Relaxed surfaces of YCsTi2O6 (P4/mmm)

Miller indices refer to the conventional cell with roughly a = 3.8 Å, c = 11.0 Å. A slab's termination, or an adsorbate's site, needn't be the most stable one. Unless it was free, the lattice is the bulk crystal's, which may come from another functional.

A (102) slab (4 Cs, 24 O, 8 Ti and 4 Y atoms), relaxed in r2SCAN+rVV10:
40
Lattice="3.7496 0 0 0 13.145 0 0 0 27.2156" pbc="T T F"
O 0 11.055 8.065
O 1.875 4.829 8.39
O 1.875 7.939 8.445
Ti 1.875 11.53 8.61
Cs 0 2.606 8.9
Y 0 8.891 9.079
O 1.875 13.083 9.228
Ti 1.875 6.2 9.344
O 0 6.69 9.801
O 1.875 10.282 9.97
O 1.875 5.621 11.313
O 1.875 2.615 11.364
O 0 9.013 11.369
Ti 1.875 9.551 11.849
Cs 0 0.112 11.897
Y 0 6.739 12.088
Ti 1.875 3.961 12.369
O 0 4.503 12.789
O 1.875 7.911 12.918
O 1.875 10.869 12.871
O 1.875 0.447 14.344
O 1.875 3.405 14.298
O 0 6.812 14.427
Ti 1.875 7.354 14.847
Y 0 4.577 15.127
Cs 0 11.204 15.318
Ti 1.875 1.765 15.367
O 0 2.303 15.846
O 1.875 5.695 15.903
O 1.875 8.701 15.852
O 1.875 1.034 17.246
O 0 4.626 17.415
Ti 1.875 5.115 17.871
O 1.875 11.378 17.987
Y 0 2.424 18.137
Cs 0 8.71 18.315
Ti 1.875 12.931 18.605
O 1.875 3.377 18.771
O 1.875 6.487 18.825
O 0 0.261 19.15

A (001) slab (2 Cs, 12 O, 4 Ti and 2 Y atoms), relaxed in r2SCAN+rVV10:
20
Lattice="5.3028 0 0 0 5.3028 0 0 0 27.176" pbc="T T F"
Cs 0 0 8.629
O 2.651 0 9.834
O 0 2.651 9.834
Ti 2.651 0 11.503
Ti 0 2.651 11.503
O 1.322 1.322 12.188
O 3.981 1.322 12.188
O 1.322 3.981 12.188
O 3.981 3.981 12.188
Y 0 0 13.598
Y 2.651 2.651 13.578
O 1.33 1.33 14.988
O 3.973 1.33 14.988
O 1.33 3.973 14.988
O 3.973 3.973 14.988
Ti 2.651 0 15.673
Ti 0 2.651 15.673
O 2.651 0 17.342
O 0 2.651 17.342
Cs 2.651 2.651 18.547

A (100) slab (3 Cs, 18 O, 6 Ti and 3 Y atoms), relaxed in r2SCAN+rVV10:
30
Lattice="3.7496 0 0 0 10.796 0 0 0 27.6289" pbc="T T F"
O 0 9.514 8.099
O 1.875 7.162 8.245
Ti 1.875 8.816 8.314
Cs 0 5.495 9.982
Y 0 0.022 10.107
O 1.875 1.245 10.115
O 1.875 9.303 10.103
O 1.875 3.757 11.75
Ti 1.875 2.074 11.853
O 0 9.404 11.926
O 0 1.408 11.96
O 1.875 7.017 11.994
Ti 1.875 8.691 12.004
Y 0 0 13.814
O 1.875 1.408 13.808
Cs 0 5.398 13.814
O 1.875 9.388 13.821
Ti 1.875 2.105 15.625
O 1.875 3.779 15.634
O 0 1.392 15.703
O 0 9.388 15.669
Ti 1.875 8.722 15.776
O 1.875 7.039 15.879
O 1.875 1.493 17.526
O 1.875 9.551 17.514
Y 0 10.774 17.522
Cs 0 5.301 17.647
Ti 1.875 1.98 19.315
O 1.875 3.634 19.383
O 0 1.282 19.53

A (101) slab (6 Cs, 36 O, 12 Ti and 6 Y atoms), relaxed in r2SCAN+rVV10 with the first 22 atoms held:
60
Lattice="7.4993 0 0 0 11.4286 0 0 0 27.0062" pbc="T T F"
Cs 0 3.869 11.732
Cs 3.75 3.869 11.732
O 0 10.905 12.191
O 3.75 10.905 12.191
Ti 1.875 0.126 12.417
Ti 5.624 0.126 12.417
O 1.875 1.704 12.965
O 5.624 1.704 12.965
O 1.875 7.646 13.044
O 5.624 7.646 13.044
Y 0 8.968 13.503
Y 3.75 8.968 13.503
O 1.875 4.804 14.042
O 5.624 4.804 14.042
O 1.875 10.29 13.962
O 5.624 10.29 13.962
Ti 1.875 6.382 14.59
Ti 5.624 6.382 14.59
O 0 7.031 14.815
O 3.75 7.031 14.815
Cs 0 2.639 15.274
Cs 3.75 2.639 15.274
Cs 0 5.129 8.309
O 0 0.497 8.413
O 3.75 0.545 8.438
Ti 1.862 1.125 8.843
Ti 5.637 1.125 8.843
O 1.784 2.754 9.146
O 5.715 2.754 9.146
O 1.87 8.981 9.615
O 5.629 8.981 9.615
Y 0 10.116 9.994
Y 3.75 10.109 9.987
O 1.872 0.179 10.437
O 5.628 0.179 10.437
O 1.797 6.045 10.442
O 5.702 6.045 10.442
Ti 1.869 7.623 11.019
Ti 5.63 7.623 11.019
O 3.75 8.226 11.293
O 0 8.25 11.305
O 0 9.711 15.713
O 3.75 9.686 15.701
Ti 1.88 10.313 15.987
Ti 5.619 10.313 15.987
O 1.952 0.462 16.564
O 5.547 0.462 16.564
O 1.878 6.329 16.569
O 5.621 6.329 16.569
Y 0 7.828 17.019
Y 3.75 7.821 17.012
O 1.88 8.955 17.391
O 5.62 8.955 17.391
O 1.966 3.753 17.86
O 5.534 3.753 17.86
Ti 1.888 5.383 18.163
Ti 5.612 5.383 18.163
O 0 5.962 18.568
O 3.75 6.01 18.594
Cs 3.75 1.379 18.697

A (210) slab (7 Cs, 42 O, 14 Ti and 7 Y atoms), relaxed in r2SCAN+rVV10:
70
Lattice="8.3844 0 0 0 10.796 0 0 0 29.7951" pbc="T T F"
O 7.17 1.002 8.309
O 6.146 3.732 9.003
Ti 5.975 2.049 9.157
Cs 0.284 5.214 9.518
O 2.097 10.595 9.74
O 4.344 1.266 9.85
Y 8.227 0.033 9.894
O 2.506 7.423 10.104
O 2.368 3.271 10.209
Ti 2.639 1.67 10.613
Ti 2.365 8.989 10.728
O 6.773 1.538 10.828
O 6.709 9.518 10.807
Cs 4.908 5.393 11.111
O 0.824 1.31 11.534
Y 5.172 0.1 11.612
O 0.771 9.234 11.607
O 3.438 9.415 12.24
O 7.366 6.988 12.264
O 3.377 1.394 12.418
Ti 7.649 2.157 12.434
O 7.709 3.826 12.408
Ti 7.44 8.664 12.357
Cs 1.67 5.472 13.147
Y 1.646 0.014 13.242
O 5.914 1.456 13.259
O 5.836 9.411 13.277
O 4.158 7.03 14.009
Ti 4.176 8.698 14.019
O 0.055 1.414 14.082
Ti 4.212 2.106 14.091
O 4.174 3.775 14.08
O 8.366 9.392 14.055
O 2.509 9.396 14.836
Y 6.708 0 14.898
Cs 6.708 5.398 14.898
O 2.521 1.4 14.959
O 5.049 1.404 15.74
O 0.856 7.02 15.715
Ti 0.818 8.69 15.704
O 4.976 9.382 15.713
Ti 0.855 2.098 15.776
O 0.873 3.766 15.786
O 7.579 1.385 16.518
O 7.501 9.34 16.536
Cs 3.361 5.324 16.649
Y 3.385 10.782 16.553
Ti 5.975 2.132 17.438
O 5.707 6.97 17.387
Ti 5.766 8.639 17.361
O 1.653 9.402 17.377
O 6.049 3.808 17.531
O 1.592 1.381 17.555
O 4.26 1.562 18.188
Y 8.243 10.696 18.183
O 4.206 9.486 18.261
Cs 0.123 5.403 18.684
O 6.706 1.278 18.988
O 6.642 9.258 18.967
Ti 2.665 1.807 19.067
Ti 2.392 9.125 19.182
O 2.663 7.525 19.586
O 2.525 3.373 19.691
O 0.687 9.53 19.945
Y 5.188 10.763 19.902
O 2.933 0.201 20.055
Cs 4.747 5.582 20.277
Ti 7.44 8.747 20.638
O 7.27 7.064 20.792
O 6.245 9.794 21.486

A (310) slab (9 Cs, 54 O, 18 Ti and 9 Y atoms), relaxed in r2SCAN+rVV10:
90
Lattice="10.796 0 0 0 11.8574 0 0 0 27.0516" pbc="T T F"
O 3.015 2.847 8.219
O 10.692 3.155 8.3
O 9.445 9.895 8.293
O 7.447 2.844 8.476
Ti 1.567 2.282 8.801
Cs 5.466 8.538 8.803
Ti 8.994 2.367 8.915
Y 10.467 8.152 8.906
O 1.418 0.442 9.307
O 9.26 0.632 9.43
O 1.22 6.557 9.365
O 9.249 6.45 9.486
Cs 5.28 4.648 9.698
Ti 8.745 10.629 9.806
O 7.055 10.558 9.851
Y 10.736 4.837 9.981
O 3.778 10.651 10.109
Ti 2.105 10.768 10.175
O 1.294 9.037 10.279
O 1.361 2.958 10.553
O 9.357 3.032 10.649
Cs 5.614 1.106 10.71
O 9.335 8.801 10.667
O 3.705 7.111 10.855
Ti 2.032 7.117 10.975
Y 10.733 1.15 11.201
Ti 8.606 7.043 11.196
O 6.924 7.059 11.154
O 1.386 5.344 11.686
O 9.438 11.238 11.729
O 9.377 5.304 11.849
O 1.421 11.284 11.835
O 3.768 3.576 12.225
Ti 2.098 3.584 12.299
Y 10.721 9.458 12.343
O 7.017 3.552 12.386
Ti 8.685 3.561 12.441
Cs 5.443 9.524 12.451
O 1.402 7.76 12.79
O 1.412 1.792 12.927
O 9.4 1.765 12.932
O 9.361 7.676 13.002
Ti 8.69 11.818 13.442
O 7.023 11.854 13.41
Y 0 5.929 13.526
Cs 5.398 5.929 13.526
Ti 2.106 0.04 13.61
O 3.773 0.003 13.641
O 1.435 4.182 14.05
O 1.396 10.093 14.12
O 9.384 10.065 14.125
O 9.394 4.097 14.262
Cs 5.353 2.334 14.6
Ti 2.111 8.296 14.61
Y 0.074 2.4 14.709
O 3.779 8.305 14.665
O 7.028 8.282 14.827
Ti 8.698 8.274 14.752
O 9.375 0.573 15.217
O 1.419 6.553 15.202
O 1.358 0.619 15.323
O 9.41 6.514 15.365
Ti 2.19 4.814 15.855
O 3.872 4.798 15.898
Y 0.063 10.707 15.851
Ti 8.764 4.741 16.077
O 7.091 4.746 16.197
Cs 5.182 10.752 16.342
O 1.461 3.056 16.385
O 1.439 8.825 16.403
O 9.435 8.899 16.499
O 9.502 2.82 16.773
Ti 8.691 1.09 16.877
O 7.018 1.206 16.943
Y 0.06 7.021 17.071
Ti 2.051 1.228 17.246
O 3.741 1.3 17.2
Cs 5.516 7.209 17.353
O 1.547 5.407 17.565
O 1.536 11.226 17.622
O 9.576 5.3 17.687
O 9.378 11.415 17.744
Y 0.329 3.706 18.146
Ti 1.802 9.49 18.137
Cs 5.33 3.32 18.249
Ti 9.229 9.576 18.25
O 3.349 9.013 18.575
O 1.351 1.962 18.758
O 0.104 8.702 18.751
O 7.781 9.011 18.833

A (311) slab (9 Cs, 54 O, 18 Ti and 9 Y atoms), relaxed in r2SCAN+rVV10 with the first 36 atoms held:
90
Lattice="11.4286 0 0 3.6907 11.2684 0 0 0 26.835" pbc="T T F"
O 5.394 5.72 11.547
O 9.491 0.011 11.573
O 11.337 5.645 11.573
Cs 8.79 10.846 11.726
O 8.495 4.704 11.905
O 2.552 4.779 11.879
O 4.398 10.413 11.879
Ti 10.073 4.187 12.087
Y 13.889 9.176 12.315
Ti 2.586 2.896 12.543
O 4.164 2.379 12.725
O 10.106 2.305 12.752
O 11.952 7.939 12.752
Cs 7.56 7.506 12.905
O 1.322 1.439 13.057
O 7.264 1.364 13.084
O 3.167 7.073 13.057
Ti 8.842 0.847 13.266
Y 12.659 5.836 13.494
Ti 5.047 10.824 13.722
O 10.722 4.599 13.93
O 12.567 10.233 13.93
O 6.625 10.307 13.904
Cs 6.329 4.166 14.083
O 1.937 3.733 14.236
O 3.783 9.367 14.236
O 9.725 9.292 14.262
Ti 11.303 8.775 14.445
Y 11.429 2.495 14.673
Ti 3.817 7.484 14.9
O 9.491 1.258 15.109
O 11.337 6.893 15.109
O 5.394 6.967 15.083
Cs 5.099 0.825 15.262
O 0.707 0.392 15.415
O 2.552 6.026 15.415
O 9.289 3.721 7.949
Cs 8.573 10.151 8.132
O 12.328 3.001 8.25
O 4.143 9.106 8.39
O 3.794 1.548 8.523
Ti 10.437 2.728 8.642
Y 2.6 7.744 8.912
Ti 2.173 1.734 8.997
O 9.955 0.939 9.077
O 12.029 6.702 9.281
Cs 7.8 6.198 9.352
O 1.335 0.207 9.504
O 3.191 5.782 9.564
O 7.159 0.159 9.659
Ti 12.463 10.986 9.876
Y 12.698 4.698 9.961
O 6.578 8.994 9.971
Ti 4.964 9.543 9.96
O 12.628 9.095 10.157
Cs 6.068 2.941 10.365
O 10.735 3.334 10.397
O 9.757 8.055 10.56
O 1.997 2.529 10.694
O 3.739 8.093 10.741
Ti 11.327 7.519 10.839
Y 11.475 1.175 11.203
Ti 3.812 6.216 11.379
O 8.438 6.008 15.45
Ti 10.026 5.485 15.64
Y 13.833 10.506 15.851
O 10.159 3.6 16.206
Ti 2.551 4.153 16.165
O 4.137 3.662 16.317
O 11.934 9.135 16.26
O 3.171 8.327 16.57
O 1.26 2.59 16.796
O 7.333 2.782 16.787
Ti 8.88 2.144 16.993
Y 12.62 6.976 17.041
Cs 7.765 8.657 16.961
Ti 1.425 0.682 17.12
O 2.992 0.145 17.186
O 8.779 0.216 17.44
O 10.668 5.899 17.411
O 1.856 4.983 17.717
Cs 6.026 5.2 17.891
O 3.889 10.717 17.873
Ti 11.698 9.908 17.998
Y 11.269 3.926 18.069
Ti 3.476 8.919 18.336
O 10.083 9.829 18.399
O 9.691 2.627 18.563
O 13.012 8.636 18.703
O 4.656 7.95 18.998
